Relaxed crystal structures

ZnGa2Ge2O8 (Cmce), relaxed in r2SCAN:
{"group": "Cmce", "cell": {"a": 6.017, "b": 11.185, "c": 8.108}, "sites": [["Zn", "4a", 0, 0, 0], ["Ga", "8e", 0.25, 0.1372, 0.25], ["Ge", "8f", 0, 0.3762, 0.1068], ["O", "8f", 0, 0.2475, 0.2344], ["O", "8f", 0, 0.004, 0.2536], ["O", "16g", 0.2587, 0.1224, 0.0133]]}

Ir4Ga8Si (Cmce), relaxed in r2SCAN:
{"group": "Cmce", "cell": {"a": 10.785, "b": 8.642, "c": 8.673}, "sites": [["Si", "4a", 0, 0, 0], ["Ir", "8d", 0.2152, 0, 0], ["Ir", "8f", 0.5, 0.3116, 0.189], ["Ga", "16g", 0.1295, 0.2823, 0.0566], ["Ga", "16g", 0.3715, 0.0552, 0.2175]]}

Ru4Ga4Ge4Si (Cmce), relaxed in r2SCAN:
{"group": "Cmce", "cell": {"a": 10.805, "b": 8.468, "c": 8.74}, "sites": [["Si", "4a", 0, 0, 0], ["Ru", "8d", 0.214, 0, 0], ["Ru", "8f", 0.5, 0.3094, 0.1848], ["Ga", "16g", 0.1292, 0.2815, 0.0575], ["Ge", "16g", 0.37, 0.0522, 0.2187]]}

Ru2Ga2Ge6Te3 (P-6m2), relaxed in r2SCAN:
{"group": "P-6m2", "cell": {"a": 4.031, "c": 21.286}, "sites": [["Te", "1a", 0, 0, 0], ["Ru", "2h", "1/3", "2/3", 0.0643], ["Te", "2i", "2/3", "1/3", 0.1271], ["Ga", "2i", "2/3", "1/3", 0.2539], ["Ge", "2g", 0, 0, 0.2872], ["Ge", "2g", 0, 0, 0.4018], ["Ge", "2h", "1/3", "2/3", 0.4419]]}

Ga2GeB2O8 (P21/c), relaxed in r2SCAN:
{"group": "P2_1/c", "cell": {"a": 5.525, "b": 4.39, "c": 9.623, "beta": 89.11}, "sites": [["Ge", "2a", 0, 0, 0], ["Ga", "4e", 0.2705, 0.9886, 0.2751], ["B", "4e", 0.2499, 0.4326, 0.0891], ["O", "4e", 0.2292, 0.7547, 0.095], ["O", "4e", 0.238, 0.2106, 0.451], ["O", "4e", 0.0123, 0.2493, 0.1585], ["O", "4e", 0.4346, 0.3091, 0.1752]]}

Ga2Al2SnO8 (C2/m), relaxed in r2SCAN:
{"group": "C2/m", "cell": {"a": 11.859, "b": 3.031, "c": 9.497, "beta": 123.5}, "sites": [["Al", "4i", 0.2411, 0, 0.6305], ["Ga", "4i", 0.4624, 0, 0.2933], ["Sn", "2a", 0, 0, 0], ["O", "4i", 0.1089, 0, 0.679], ["O", "4i", 0.1709, 0, 0.2352], ["O", "4i", 0.352, 0, 0.5389], ["O", "4i", 0.4295, 0, 0.0793]]}
